Relaxed structures from a DFT study of these cases:
- a single Mo adatom on Ru(0001), with a quarter layer of O in hcp hollows (2×2)
- a 2-atom Mo cluster on Ru(0001), with a quarter layer of O in hcp hollows (2×2)
- a 3-atom Mo cluster on Ru(0001), with a quarter layer of O in hcp hollows (2×2)
- a 4-atom Mo cluster on Ru(0001), with a quarter layer of O in hcp hollows (2×2)
- a 5-atom Mo cluster on Ru(0001), with a quarter layer of O in hcp hollows (2×2)
- a 6-atom Mo cluster on Ru(0001), with a quarter layer of O in hcp hollows (2×2)

They can include metastable forms and reference structures, such as a clean host or a free molecule. Learned potentials proposed many of the starting structures, and made any amorphous part.

A slab (Mo3O4Ru64), relaxed in RPBE with the first 32 atoms held:
71
Lattice="10.788 0 0 -5.394 9.3427 0 0 0 26" pbc="T T F"
Ru -0.004 1.56 2
Ru 2.693 1.56 2
Ru 5.39 1.56 2
Ru 8.087 1.56 2
Ru -1.353 3.896 2
Ru 1.344 3.896 2
Ru 4.041 3.896 2
Ru 6.738 3.896 2
Ru -2.701 6.231 2
Ru -0.004 6.231 2
Ru 2.693 6.231 2
Ru 5.39 6.231 2
Ru -4.05 8.567 2
Ru -1.353 8.567 2
Ru 1.344 8.567 2
Ru 4.041 8.567 2
Ru 1.344 0.781 4.126
Ru 4.041 0.781 4.126
Ru 6.738 0.781 4.126
Ru 9.435 0.781 4.126
Ru -0.004 3.117 4.126
Ru 2.693 3.117 4.126
Ru 5.39 3.117 4.126
Ru 8.087 3.117 4.126
Ru -1.353 5.453 4.126
Ru 1.344 5.453 4.126
Ru 4.041 5.453 4.126
Ru 6.738 5.453 4.126
Ru -2.701 7.788 4.126
Ru -0.004 7.788 4.126
Ru 2.693 7.788 4.126
Ru 5.39 7.788 4.126
Ru 2.702 1.537 6.3
Ru 8.078 1.537 6.3
Ru -0.004 1.552 6.272
Ru 5.39 1.56 6.278
Ru -1.339 3.904 6.289
Ru 1.33 3.904 6.289
Ru 4.066 3.9 6.3
Ru 6.714 3.899 6.3
Ru -2.708 6.235 6.272
Ru -0.004 6.215 6.289
Ru 2.699 6.235 6.272
Ru 5.39 6.206 6.304
Ru -4.028 8.579 6.304
Ru -1.368 8.586 6.3
Ru 1.36 8.586 6.3
Ru 4.019 8.579 6.304
Ru 2.69 3.118 8.338
Ru 8.089 3.118 8.338
Ru -0.004 7.785 8.338
Ru -0.004 3.213 8.426
Ru -1.27 5.405 8.426
Ru 1.261 5.405 8.426
Ru 3.962 0.736 8.459
Ru 6.817 0.736 8.459
Ru 1.407 0.769 8.513
Ru 9.373 0.769 8.513
Ru 5.39 3.208 8.459
Ru 4.083 5.404 8.513
Ru 6.696 5.404 8.513
Ru -2.681 7.849 8.513
Ru 2.672 7.849 8.513
Ru 5.39 7.788 8.466
O 5.39 1.56 9.63
O -0.004 1.73 9.793
O -2.554 6.146 9.793
O 2.546 6.146 9.793
Mo 4.2 7.102 10.774
Mo 6.579 7.101 10.774
Mo 5.39 9.162 10.774

A slab (Mo3O4Ru64), relaxed in PBEsol with the first 32 atoms held:
71
Lattice="10.788 0 0 -5.394 9.3427 0 0 0 26" pbc="T T F"
Ru -0.004 1.56 2
Ru 2.693 1.56 2
Ru 5.39 1.56 2
Ru 8.087 1.56 2
Ru -1.353 3.896 2
Ru 1.344 3.896 2
Ru 4.041 3.896 2
Ru 6.738 3.896 2
Ru -2.701 6.231 2
Ru -0.004 6.231 2
Ru 2.693 6.231 2
Ru 5.39 6.231 2
Ru -4.05 8.567 2
Ru -1.353 8.567 2
Ru 1.344 8.567 2
Ru 4.041 8.567 2
Ru 1.344 0.781 4.126
Ru 4.041 0.781 4.126
Ru 6.738 0.781 4.126
Ru 9.435 0.781 4.126
Ru -0.004 3.117 4.126
Ru 2.693 3.117 4.126
Ru 5.39 3.117 4.126
Ru 8.087 3.117 4.126
Ru -1.353 5.453 4.126
Ru 1.344 5.453 4.126
Ru 4.041 5.453 4.126
Ru 6.738 5.453 4.126
Ru -2.701 7.788 4.126
Ru -0.004 7.788 4.126
Ru 2.693 7.788 4.126
Ru 5.39 7.788 4.126
Ru 2.702 1.536 6.242
Ru 8.078 1.536 6.242
Ru -0.004 1.551 6.225
Ru 5.39 1.56 6.232
Ru -1.338 3.904 6.237
Ru 1.33 3.904 6.237
Ru 4.066 3.9 6.242
Ru 6.713 3.9 6.242
Ru -2.708 6.235 6.225
Ru -0.004 6.214 6.238
Ru 2.7 6.235 6.225
Ru 5.39 6.197 6.236
Ru -4.02 8.584 6.236
Ru -1.369 8.587 6.242
Ru 1.36 8.586 6.242
Ru 4.012 8.584 6.236
Ru 2.691 3.118 8.243
Ru 8.089 3.118 8.243
Ru -0.004 7.786 8.243
Ru 3.958 0.733 8.348
Ru 6.822 0.733 8.348
Ru -0.004 3.222 8.328
Ru 5.39 3.213 8.348
Ru -1.262 5.4 8.328
Ru 1.253 5.4 8.328
Ru 5.39 7.788 8.33
Ru 1.412 0.761 8.399
Ru 9.368 0.761 8.4
Ru 4.092 5.404 8.4
Ru 6.687 5.404 8.4
Ru -2.685 7.856 8.4
Ru 2.676 7.856 8.4
O 5.39 1.56 9.459
O -0.004 1.701 9.607
O -2.579 6.161 9.608
O 2.571 6.16 9.607
Mo 4.206 7.105 10.57
Mo 6.573 7.104 10.57
Mo 5.39 9.155 10.57

A slab (Mo4O4Ru64, net moment 2 μB), relaxed in r2SCAN+rVV10 with the first 32 atoms held:
72
Lattice="10.788 0 0 -5.394 9.3427 0 0 0 26" pbc="T T F"
Ru -0.004 1.56 2
Ru 2.693 1.56 2
Ru 5.39 1.56 2
Ru 8.087 1.56 2
Ru -1.353 3.896 2
Ru 1.344 3.896 2
Ru 4.041 3.896 2
Ru 6.738 3.896 2
Ru -2.701 6.231 2
Ru -0.004 6.231 2
Ru 2.693 6.231 2
Ru 5.39 6.231 2
Ru -4.05 8.567 2
Ru -1.353 8.567 2
Ru 1.344 8.567 2
Ru 4.041 8.567 2
Ru 1.344 0.781 4.126
Ru 4.041 0.781 4.126
Ru 6.738 0.781 4.126
Ru 9.435 0.781 4.126
Ru -0.004 3.117 4.126
Ru 2.693 3.117 4.126
Ru 5.39 3.117 4.126
Ru 8.087 3.117 4.126
Ru -1.353 5.453 4.126
Ru 1.344 5.453 4.126
Ru 4.041 5.453 4.126
Ru 6.738 5.453 4.126
Ru -2.701 7.788 4.126
Ru -0.004 7.788 4.126
Ru 2.693 7.788 4.126
Ru 5.39 7.788 4.126
Ru 0.022 1.57 6.189
Ru 5.389 1.561 6.234
Ru 8.067 1.552 6.246
Ru -1.335 3.909 6.238
Ru 4.056 3.919 6.244
Ru -2.697 6.226 6.228
Ru 2.687 6.23 6.229
Ru 5.372 6.216 6.24
Ru 4.017 8.543 6.23
Ru -4.029 8.587 6.245
Ru 2.691 1.538 6.253
Ru 1.326 3.915 6.256
Ru 6.733 3.899 6.263
Ru -0.007 6.209 6.274
Ru -1.369 8.584 6.254
Ru 1.359 8.576 6.258
Ru 9.439 0.725 8.251
Ru 2.689 3.112 8.255
Ru 6.662 5.443 8.35
Ru -0.011 7.797 8.274
Ru 5.402 7.785 8.252
Ru -2.703 7.916 8.342
Ru 1.42 0.738 8.365
Ru 3.962 0.746 8.356
Ru 0.016 3.18 8.39
Ru 5.363 3.197 8.381
Ru -1.271 5.416 8.429
Ru 1.268 5.409 8.381
Ru 4.135 5.396 8.364
Ru 2.702 7.875 8.372
Ru 6.808 0.706 8.459
Ru 8.071 3.097 8.476
O 2.712 6.22 9.483
O -2.726 6.378 9.614
O -0.02 1.508 9.658
O 5.227 1.572 9.72
Mo 8.741 1.136 10.546
Mo 6.811 2.429 10.648
Mo -1.309 3.519 10.651
Mo 7.62 4.759 10.79

A slab (Mo4O4Ru64), relaxed in r2SCAN+rVV10 with the first 32 atoms held:
72
Lattice="10.788 0 0 -5.394 9.3427 0 0 0 26" pbc="T T F"
Ru -0.004 1.56 2
Ru 2.693 1.56 2
Ru 5.39 1.56 2
Ru 8.087 1.56 2
Ru -1.353 3.896 2
Ru 1.344 3.896 2
Ru 4.041 3.896 2
Ru 6.738 3.896 2
Ru -2.701 6.231 2
Ru -0.004 6.231 2
Ru 2.693 6.231 2
Ru 5.39 6.231 2
Ru -4.05 8.567 2
Ru -1.353 8.567 2
Ru 1.344 8.567 2
Ru 4.041 8.567 2
Ru 1.344 0.781 4.126
Ru 4.041 0.781 4.126
Ru 6.738 0.781 4.126
Ru 9.435 0.781 4.126
Ru -0.004 3.117 4.126
Ru 2.693 3.117 4.126
Ru 5.39 3.117 4.126
Ru 8.087 3.117 4.126
Ru -1.353 5.453 4.126
Ru 1.344 5.453 4.126
Ru 4.041 5.453 4.126
Ru 6.738 5.453 4.126
Ru -2.701 7.788 4.126
Ru -0.004 7.788 4.126
Ru 2.693 7.788 4.126
Ru 5.39 7.788 4.126
Ru 2.724 1.547 6.232
Ru -0.026 1.559 6.207
Ru 5.386 1.564 6.229
Ru 6.712 3.889 6.234
Ru -2.703 6.24 6.235
Ru 2.699 6.222 6.231
Ru -4.027 8.559 6.229
Ru 1.347 8.59 6.225
Ru 8.091 1.527 6.275
Ru -1.329 3.899 6.254
Ru 1.32 3.908 6.251
Ru 4.069 3.91 6.257
Ru -0.007 6.205 6.252
Ru 5.389 6.224 6.266
Ru -1.377 8.582 6.256
Ru 4.022 8.57 6.252
Ru 2.687 3.133 8.249
Ru 1.397 0.815 8.259
Ru 8.087 3.124 8.258
Ru -0.019 7.779 8.251
Ru 2.613 7.862 8.342
Ru 3.947 0.739 8.373
Ru 6.802 0.742 8.357
Ru 9.345 0.723 8.427
Ru -0.006 3.187 8.37
Ru 5.386 3.229 8.364
Ru -1.263 5.391 8.354
Ru 1.252 5.4 8.359
Ru 4.109 5.4 8.438
Ru 6.699 5.388 8.355
Ru 5.389 7.807 8.492
Ru -2.694 7.885 8.491
O 5.385 1.575 9.477
O 0.005 1.548 9.635
O -2.621 6.08 9.677
O 2.603 6.18 9.698
Mo 4.02 7.377 10.515
Mo -4.428 9.161 10.563
Mo 6.583 6.842 10.682
Mo 5.197 8.082 12.377

A slab (Mo4O4Ru64), relaxed in r2SCAN+rVV10 with the first 32 atoms held:
72
Lattice="10.788 0 0 -5.394 9.3427 0 0 0 26" pbc="T T F"
Ru -0.004 1.56 2
Ru 2.693 1.56 2
Ru 5.39 1.56 2
Ru 8.087 1.56 2
Ru -1.353 3.896 2
Ru 1.344 3.896 2
Ru 4.041 3.896 2
Ru 6.738 3.896 2
Ru -2.701 6.231 2
Ru -0.004 6.231 2
Ru 2.693 6.231 2
Ru 5.39 6.231 2
Ru -4.05 8.567 2
Ru -1.353 8.567 2
Ru 1.344 8.567 2
Ru 4.041 8.567 2
Ru 1.344 0.781 4.126
Ru 4.041 0.781 4.126
Ru 6.738 0.781 4.126
Ru 9.435 0.781 4.126
Ru -0.004 3.117 4.126
Ru 2.693 3.117 4.126
Ru 5.39 3.117 4.126
Ru 8.087 3.117 4.126
Ru -1.353 5.453 4.126
Ru 1.344 5.453 4.126
Ru 4.041 5.453 4.126
Ru 6.738 5.453 4.126
Ru -2.701 7.788 4.126
Ru -0.004 7.788 4.126
Ru 2.693 7.788 4.126
Ru 5.39 7.788 4.126
Ru -0.016 1.549 6.224
Ru 5.392 1.56 6.226
Ru 8.07 1.551 6.234
Ru -1.357 3.902 6.243
Ru 1.338 3.899 6.249
Ru 4.048 3.898 6.235
Ru 6.724 3.886 6.247
Ru -2.697 6.227 6.227
Ru -0.012 6.224 6.249
Ru 5.374 6.226 6.206
Ru -4.042 8.573 6.213
Ru 4.035 8.579 6.246
Ru 2.706 1.545 6.265
Ru 2.706 6.23 6.262
Ru -1.34 8.584 6.251
Ru 1.349 8.589 6.279
Ru -0.006 3.094 8.303
Ru 8.141 3.14 8.299
Ru 2.656 3.159 8.295
Ru 6.713 5.422 8.334
Ru 1.332 5.452 8.309
Ru -0.006 7.732 8.301
Ru -2.619 7.793 8.342
Ru 2.658 7.787 8.335
Ru 3.956 0.731 8.39
Ru 6.81 0.736 8.38
Ru 1.352 0.817 8.358
Ru 9.39 0.809 8.386
Ru 5.376 3.194 8.363
Ru -1.312 5.418 8.388
Ru 4.04 5.434 8.418
Ru 5.386 7.822 8.387
O 5.386 1.562 9.483
Mo -3.088 6.152 10.324
Mo -3.882 8.752 10.38
Mo 4.953 6.441 10.515
Mo 4.518 9.05 10.61
O 3.592 7.517 11.302
O 6.306 5.552 11.504
O 0.449 0.447 11.699

A slab (Mo4O4Ru64), relaxed in RPBE with the first 32 atoms held:
72
Lattice="10.788 0 0 -5.394 9.3427 0 0 0 26" pbc="T T F"
Ru -0.004 1.56 2
Ru 2.693 1.56 2
Ru 5.39 1.56 2
Ru 8.087 1.56 2
Ru -1.353 3.896 2
Ru 1.344 3.896 2
Ru 4.041 3.896 2
Ru 6.738 3.896 2
Ru -2.701 6.231 2
Ru -0.004 6.231 2
Ru 2.693 6.231 2
Ru 5.39 6.231 2
Ru -4.05 8.567 2
Ru -1.353 8.567 2
Ru 1.344 8.567 2
Ru 4.041 8.567 2
Ru 1.344 0.781 4.126
Ru 4.041 0.781 4.126
Ru 6.738 0.781 4.126
Ru 9.435 0.781 4.126
Ru -0.004 3.117 4.126
Ru 2.693 3.117 4.126
Ru 5.39 3.117 4.126
Ru 8.087 3.117 4.126
Ru -1.353 5.453 4.126
Ru 1.344 5.453 4.126
Ru 4.041 5.453 4.126
Ru 6.738 5.453 4.126
Ru -2.701 7.788 4.126
Ru -0.004 7.788 4.126
Ru 2.693 7.788 4.126
Ru 5.39 7.788 4.126
Ru 8.087 1.548 6.243
Ru 2.691 6.23 6.241
Ru 2.694 1.535 6.308
Ru 0.007 1.561 6.275
Ru 5.379 1.562 6.279
Ru -1.352 3.916 6.297
Ru 1.341 3.922 6.29
Ru 4.045 3.922 6.29
Ru 6.736 3.915 6.295
Ru -2.701 6.237 6.284
Ru -0.002 6.217 6.311
Ru 5.387 6.215 6.31
Ru -4.034 8.578 6.318
Ru -1.368 8.578 6.32
Ru 1.346 8.557 6.279
Ru 4.04 8.557 6.277
Ru 2.692 3.111 8.329
Ru 6.79 0.744 8.425
Ru 9.385 0.744 8.423
Ru 0.036 3.115 8.436
Ru 5.346 3.118 8.445
Ru -0.008 7.829 8.371
Ru 5.394 7.826 8.37
Ru 1.318 0.796 8.501
Ru 4.07 0.792 8.498
Ru 8.091 3.085 8.491
Ru 1.269 5.439 8.462
Ru 4.121 5.436 8.463
Ru 2.693 7.82 8.464
Ru -2.702 7.864 8.453
Ru -1.271 5.433 8.558
Ru 6.657 5.434 8.559
O 2.695 6.171 9.68
O -2.704 6.256 9.873
O 0.74 2.085 10.16
O 4.649 2.095 10.17
Mo -1.199 2.154 10.627
Mo 6.584 2.154 10.624
Mo 8.076 4.282 10.629
Mo 8.101 0.236 10.656

A slab (Mo4O4Ru64), relaxed in PBEsol with the first 32 atoms held:
72
Lattice="10.788 0 0 -5.394 9.3427 0 0 0 26" pbc="T T F"
Ru -0.004 1.56 2
Ru 2.693 1.56 2
Ru 5.39 1.56 2
Ru 8.087 1.56 2
Ru -1.353 3.896 2
Ru 1.344 3.896 2
Ru 4.041 3.896 2
Ru 6.738 3.896 2
Ru -2.701 6.231 2
Ru -0.004 6.231 2
Ru 2.693 6.231 2
Ru 5.39 6.231 2
Ru -4.05 8.567 2
Ru -1.353 8.567 2
Ru 1.344 8.567 2
Ru 4.041 8.567 2
Ru 1.344 0.781 4.126
Ru 4.041 0.781 4.126
Ru 6.738 0.781 4.126
Ru 9.435 0.781 4.126
Ru -0.004 3.117 4.126
Ru 2.693 3.117 4.126
Ru 5.39 3.117 4.126
Ru 8.087 3.117 4.126
Ru -1.353 5.453 4.126
Ru 1.344 5.453 4.126
Ru 4.041 5.453 4.126
Ru 6.738 5.453 4.126
Ru -2.701 7.788 4.126
Ru -0.004 7.788 4.126
Ru 2.693 7.788 4.126
Ru 5.39 7.788 4.126
Ru 2.692 1.543 6.246
Ru 0.023 1.571 6.185
Ru 5.392 1.561 6.228
Ru 8.065 1.552 6.237
Ru -1.337 3.912 6.238
Ru 4.054 3.917 6.24
Ru -2.696 6.227 6.221
Ru 2.687 6.229 6.224
Ru 5.373 6.218 6.232
Ru 4.018 8.539 6.221
Ru -4.032 8.585 6.237
Ru -1.368 8.583 6.246
Ru 1.328 3.914 6.252
Ru 6.734 3.898 6.257
Ru -0.009 6.21 6.271
Ru 1.358 8.578 6.258
Ru 9.441 0.72 8.228
Ru 2.69 3.111 8.25
Ru 5.403 7.786 8.243
Ru 1.406 0.748 8.342
Ru 3.972 0.752 8.34
Ru 6.67 5.447 8.338
Ru -0.01 7.798 8.269
Ru -2.703 7.917 8.324
Ru 6.808 0.709 8.445
Ru 8.08 3.092 8.441
Ru 0.012 3.177 8.383
Ru 5.366 3.19 8.368
Ru -1.279 5.423 8.423
Ru 1.271 5.41 8.369
Ru 4.132 5.397 8.351
Ru 2.703 7.866 8.358
O 2.711 6.219 9.467
O -0.062 1.512 9.646
O -2.72 6.395 9.586
O 5.231 1.577 9.694
Mo 8.732 1.195 10.508
Mo 6.796 2.49 10.635
Mo -1.324 3.523 10.637
Mo 7.57 4.744 10.739

A slab (Mo4O4Ru64), relaxed in RPBE with the first 32 atoms held:
72
Lattice="10.788 0 0 -5.394 9.3427 0 0 0 26" pbc="T T F"
Ru -0.004 1.56 2
Ru 2.693 1.56 2
Ru 5.39 1.56 2
Ru 8.087 1.56 2
Ru -1.353 3.896 2
Ru 1.344 3.896 2
Ru 4.041 3.896 2
Ru 6.738 3.896 2
Ru -2.701 6.231 2
Ru -0.004 6.231 2
Ru 2.693 6.231 2
Ru 5.39 6.231 2
Ru -4.05 8.567 2
Ru -1.353 8.567 2
Ru 1.344 8.567 2
Ru 4.041 8.567 2
Ru 1.344 0.781 4.126
Ru 4.041 0.781 4.126
Ru 6.738 0.781 4.126
Ru 9.435 0.781 4.126
Ru -0.004 3.117 4.126
Ru 2.693 3.117 4.126
Ru 5.39 3.117 4.126
Ru 8.087 3.117 4.126
Ru -1.353 5.453 4.126
Ru 1.344 5.453 4.126
Ru 4.041 5.453 4.126
Ru 6.738 5.453 4.126
Ru -2.701 7.788 4.126
Ru -0.004 7.788 4.126
Ru 2.693 7.788 4.126
Ru 5.39 7.788 4.126
Ru -0.022 1.56 6.246
Ru 8.091 1.532 6.329
Ru 2.721 1.55 6.288
Ru 5.386 1.564 6.268
Ru -1.334 3.897 6.301
Ru 1.325 3.906 6.299
Ru 4.064 3.908 6.312
Ru 6.714 3.889 6.287
Ru -2.703 6.239 6.275
Ru -0.007 6.211 6.3
Ru 2.698 6.223 6.271
Ru 5.388 6.232 6.327
Ru -4.032 8.556 6.28
Ru -1.372 8.577 6.307
Ru 1.345 8.589 6.277
Ru 4.031 8.567 6.309
Ru 1.376 0.817 8.344
Ru 2.684 3.133 8.341
Ru 8.089 3.119 8.347
Ru -0.022 7.777 8.34
Ru -1.287 5.405 8.437
Ru 1.276 5.415 8.44
Ru 6.717 5.394 8.447
Ru 2.614 7.835 8.428
Ru 3.955 0.743 8.476
Ru 6.792 0.745 8.455
Ru 9.355 0.729 8.538
Ru -0.008 3.169 8.456
Ru 5.385 3.218 8.461
Ru 4.086 5.411 8.548
Ru 5.397 7.801 8.615
Ru -2.686 7.869 8.616
O 5.385 1.577 9.633
O 0.009 1.556 9.808
O -2.608 6.018 9.876
O 2.596 6.19 9.902
Mo 4.016 7.413 10.668
Mo -4.386 9.18 10.711
Mo 6.591 6.832 10.837
Mo 5.258 8.086 12.562

A slab (Mo4O4Ru64), relaxed in PBEsol with the first 32 atoms held:
72
Lattice="10.788 0 0 -5.394 9.3427 0 0 0 26" pbc="T T F"
Ru -0.004 1.56 2
Ru 2.693 1.56 2
Ru 5.39 1.56 2
Ru 8.087 1.56 2
Ru -1.353 3.896 2
Ru 1.344 3.896 2
Ru 4.041 3.896 2
Ru 6.738 3.896 2
Ru -2.701 6.231 2
Ru -0.004 6.231 2
Ru 2.693 6.231 2
Ru 5.39 6.231 2
Ru -4.05 8.567 2
Ru -1.353 8.567 2
Ru 1.344 8.567 2
Ru 4.041 8.567 2
Ru 1.344 0.781 4.126
Ru 4.041 0.781 4.126
Ru 6.738 0.781 4.126
Ru 9.435 0.781 4.126
Ru -0.004 3.117 4.126
Ru 2.693 3.117 4.126
Ru 5.39 3.117 4.126
Ru 8.087 3.117 4.126
Ru -1.353 5.453 4.126
Ru 1.344 5.453 4.126
Ru 4.041 5.453 4.126
Ru 6.738 5.453 4.126
Ru -2.701 7.788 4.126
Ru -0.004 7.788 4.126
Ru 2.693 7.788 4.126
Ru 5.39 7.788 4.126
Ru -0.027 1.559 6.202
Ru 2.727 1.552 6.229
Ru 5.384 1.564 6.225
Ru -1.33 3.896 6.249
Ru 6.714 3.883 6.224
Ru -2.699 6.238 6.226
Ru -0.006 6.203 6.246
Ru 2.7 6.213 6.213
Ru -4.026 8.563 6.226
Ru -1.377 8.577 6.247
Ru 1.332 8.604 6.214
Ru 4.026 8.575 6.23
Ru 8.095 1.524 6.272
Ru 1.325 3.907 6.251
Ru 4.067 3.923 6.268
Ru 5.392 6.221 6.264
Ru -0.026 7.773 8.242
Ru 1.394 0.822 8.252
Ru 2.687 3.135 8.251
Ru 8.097 3.109 8.252
Ru -1.265 5.392 8.341
Ru 6.725 5.366 8.339
Ru 2.577 7.82 8.259
Ru 3.953 0.739 8.363
Ru 6.798 0.739 8.35
Ru -0.009 3.165 8.357
Ru 5.387 3.225 8.351
Ru 1.274 5.413 8.351
Ru 5.432 7.798 8.423
Ru 9.356 0.693 8.46
Ru 4.116 5.431 8.464
Ru -2.69 7.879 8.486
O 5.385 1.58 9.461
O 0.021 1.542 9.646
O -2.614 6.079 9.68
O 2.648 6.23 9.698
Mo 3.912 7.675 10.397
Mo 6.541 6.856 10.562
Mo -4.404 9.19 10.559
Mo 5.197 8.038 12.285

A slab (Mo5O4Ru64), relaxed in r2SCAN+rVV10 with the first 32 atoms held:
73
Lattice="10.788 0 0 -5.394 9.3427 0 0 0 26" pbc="T T F"
Ru -0.004 1.56 2
Ru 2.693 1.56 2
Ru 5.39 1.56 2
Ru 8.087 1.56 2
Ru -1.353 3.896 2
Ru 1.344 3.896 2
Ru 4.041 3.896 2
Ru 6.738 3.896 2
Ru -2.701 6.231 2
Ru -0.004 6.231 2
Ru 2.693 6.231 2
Ru 5.39 6.231 2
Ru -4.05 8.567 2
Ru -1.353 8.567 2
Ru 1.344 8.567 2
Ru 4.041 8.567 2
Ru 1.344 0.781 4.126
Ru 4.041 0.781 4.126
Ru 6.738 0.781 4.126
Ru 9.435 0.781 4.126
Ru -0.004 3.117 4.126
Ru 2.693 3.117 4.126
Ru 5.39 3.117 4.126
Ru 8.087 3.117 4.126
Ru -1.353 5.453 4.126
Ru 1.344 5.453 4.126
Ru 4.041 5.453 4.126
Ru 6.738 5.453 4.126
Ru -2.701 7.788 4.126
Ru -0.004 7.788 4.126
Ru 2.693 7.788 4.126
Ru 5.39 7.788 4.126
Ru 2.7 1.535 6.243
Ru -0.01 1.562 6.234
Ru 5.378 1.553 6.176
Ru 8.12 1.557 6.246
Ru 1.336 3.915 6.242
Ru 4.035 3.932 6.238
Ru 6.753 3.926 6.246
Ru -2.703 6.226 6.234
Ru 0.008 6.214 6.242
Ru 2.697 6.234 6.224
Ru 1.373 8.544 6.239
Ru -1.37 8.586 6.243
Ru -1.364 3.889 6.285
Ru 5.391 6.211 6.264
Ru -4.03 8.578 6.253
Ru 4.025 8.578 6.263
Ru 6.731 0.737 8.246
Ru 5.347 3.131 8.245
Ru 1.445 0.735 8.346
Ru 2.695 3.108 8.251
Ru -0.011 7.795 8.25
Ru 5.4 7.794 8.273
Ru -2.691 7.895 8.345
Ru 3.997 0.757 8.357
Ru 0.036 3.212 8.374
Ru -1.249 5.441 8.375
Ru 1.269 5.409 8.36
Ru 4.132 5.398 8.381
Ru 2.691 7.894 8.381
Ru 9.384 0.72 8.496
Ru 6.66 5.441 8.497
Ru 8.05 3.096 8.643
O 2.697 6.233 9.478
O 0.252 1.597 9.69
O -2.53 6.437 9.696
O 5.473 1.607 9.765
Mo 7.48 1.254 10.588
Mo 6.166 3.525 10.584
Mo -1.285 2.427 10.725
Mo -2.592 4.689 10.724
Mo 7.814 2.964 12.443

A slab (Mo5O4Ru64), relaxed in r2SCAN+rVV10 with the first 32 atoms held:
73
Lattice="10.788 0 0 -5.394 9.3427 0 0 0 26" pbc="T T F"
Ru -0.004 1.56 2
Ru 2.693 1.56 2
Ru 5.39 1.56 2
Ru 8.087 1.56 2
Ru -1.353 3.896 2
Ru 1.344 3.896 2
Ru 4.041 3.896 2
Ru 6.738 3.896 2
Ru -2.701 6.231 2
Ru -0.004 6.231 2
Ru 2.693 6.231 2
Ru 5.39 6.231 2
Ru -4.05 8.567 2
Ru -1.353 8.567 2
Ru 1.344 8.567 2
Ru 4.041 8.567 2
Ru 1.344 0.781 4.126
Ru 4.041 0.781 4.126
Ru 6.738 0.781 4.126
Ru 9.435 0.781 4.126
Ru -0.004 3.117 4.126
Ru 2.693 3.117 4.126
Ru 5.39 3.117 4.126
Ru 8.087 3.117 4.126
Ru -1.353 5.453 4.126
Ru 1.344 5.453 4.126
Ru 4.041 5.453 4.126
Ru 6.738 5.453 4.126
Ru -2.701 7.788 4.126
Ru -0.004 7.788 4.126
Ru 2.693 7.788 4.126
Ru 5.39 7.788 4.126
Ru -0.009 1.541 6.225
Ru 2.695 1.55 6.226
Ru 5.389 1.571 6.235
Ru 8.111 1.572 6.247
Ru -1.373 3.893 6.208
Ru 1.335 3.891 6.187
Ru 4.056 3.909 6.238
Ru 2.699 6.231 6.242
Ru 0.007 6.255 6.213
Ru -1.366 8.545 6.236
Ru 1.349 8.56 6.239
Ru 4.063 8.567 6.244
Ru 6.732 3.902 6.258
Ru -2.715 6.234 6.255
Ru 5.391 6.232 6.261
Ru -4.056 8.57 6.253
Ru 4.109 0.75 8.347
Ru 6.792 0.766 8.3
Ru 2.665 3.171 8.33
Ru 1.338 5.442 8.333
Ru 6.726 5.446 8.316
Ru -1.353 5.47 8.319
Ru 4.038 5.466 8.312
Ru -2.702 7.777 8.321
Ru 2.7 7.788 8.311
Ru 5.396 7.785 8.316
Ru 9.417 0.745 8.43
Ru 1.36 0.787 8.42
Ru -0.021 3.12 8.371
Ru 5.355 3.079 8.399
Ru 8.049 3.102 8.43
Ru -0.006 7.808 8.41
O 4.641 1.789 10.082
Mo 2.75 1.642 10.409
Mo 1.383 3.932 10.395
Mo -1.481 3.968 10.354
Mo -0.06 1.632 10.45
Mo -0.039 6.277 10.479
O -1.544 5.608 11.388
O 1.413 5.572 11.439
O 1.373 1.009 11.575

A slab (Mo5O4Ru64, net moment 0.1 μB), relaxed in r2SCAN+rVV10 with the first 32 atoms held:
73
Lattice="10.788 0 0 -5.394 9.3427 0 0 0 26" pbc="T T F"
Ru -0.004 1.56 2
Ru 2.693 1.56 2
Ru 5.39 1.56 2
Ru 8.087 1.56 2
Ru -1.353 3.896 2
Ru 1.344 3.896 2
Ru 4.041 3.896 2
Ru 6.738 3.896 2
Ru -2.701 6.231 2
Ru -0.004 6.231 2
Ru 2.693 6.231 2
Ru 5.39 6.231 2
Ru -4.05 8.567 2
Ru -1.353 8.567 2
Ru 1.344 8.567 2
Ru 4.041 8.567 2
Ru 1.344 0.781 4.126
Ru 4.041 0.781 4.126
Ru 6.738 0.781 4.126
Ru 9.435 0.781 4.126
Ru -0.004 3.117 4.126
Ru 2.693 3.117 4.126
Ru 5.39 3.117 4.126
Ru 8.087 3.117 4.126
Ru -1.353 5.453 4.126
Ru 1.344 5.453 4.126
Ru 4.041 5.453 4.126
Ru 6.738 5.453 4.126
Ru -2.701 7.788 4.126
Ru -0.004 7.788 4.126
Ru 2.693 7.788 4.126
Ru 5.39 7.788 4.126
Ru -0.004 1.544 6.231
Ru 5.389 1.561 6.207
Ru -1.345 3.898 6.243
Ru 1.336 3.896 6.242
Ru -2.708 6.235 6.221
Ru -0.003 6.202 6.24
Ru 2.7 6.235 6.222
Ru -1.371 8.583 6.247
Ru 1.363 8.583 6.247
Ru 2.682 1.54 6.252
Ru 8.098 1.541 6.251
Ru 4.048 3.909 6.253
Ru 6.732 3.909 6.254
Ru 5.39 6.214 6.251
Ru -4.03 8.584 6.26
Ru 4.021 8.583 6.261
Ru 2.701 3.101 8.307
Ru 8.079 3.103 8.308
Ru -0.002 7.776 8.345
Ru 5.39 7.784 8.265
Ru 1.423 0.729 8.378
Ru 9.357 0.729 8.377
Ru 3.986 0.768 8.43
Ru 6.793 0.772 8.422
Ru -0.006 3.139 8.414
Ru 5.389 3.219 8.35
Ru -1.324 5.421 8.433
Ru 1.319 5.416 8.43
Ru 4.126 5.404 8.356
Ru 6.652 5.403 8.355
Ru -2.712 7.861 8.392
Ru 2.701 7.864 8.396
O -0.003 1.435 9.584
O 5.393 1.663 9.588
O -2.833 6.249 9.583
O 2.819 6.249 9.584
Mo 1.165 3.924 10.543
Mo -1.149 8.575 10.521
Mo 1.126 8.602 10.525
Mo -1.168 3.964 10.552
Mo 0.02 6.113 10.552
